Relaxed point defects in NdAlCu (P-62m)

Each is one defect in a periodic cell, named by the atoms that it adds and removes. Nearby atoms may have rearranged, and its site needn't be the most stable one. Unless it was free, the lattice is the bulk crystal's, which may come from another functional.

One interstitial H atom (Al6Cu6HNd6), relaxed in r2SCAN with the lattice free:
19
Lattice="-3.6302 -6.2877 0.0001 7.2604 0 0 0 0.0001 8.131" pbc="T T T"
Cu 3.633 -2.101 1.92
Al 2.815 -4.868 2.022
Al -0.822 -1.426 2.022
Al 1.646 -0.009 2.022
Cu 0.003 -4.197 2.077
Nd 5.125 -3.637 4.047
Nd 1.556 -2.625 4.047
Cu 0.003 -0.005 4.047
Nd 4.218 -0.04 4.047
Cu 0.003 -4.197 6.018
Al 2.815 -4.868 6.072
Al -0.822 -1.426 6.072
Al 1.646 -0.009 6.072
Cu 3.633 -2.101 6.174
Nd 0.654 -6.229 8.113
Nd -2.083 -3.745 8.113
Nd 1.437 -2.616 8.113
H 3.633 -2.101 8.113
Cu 0.003 -0.005 8.113
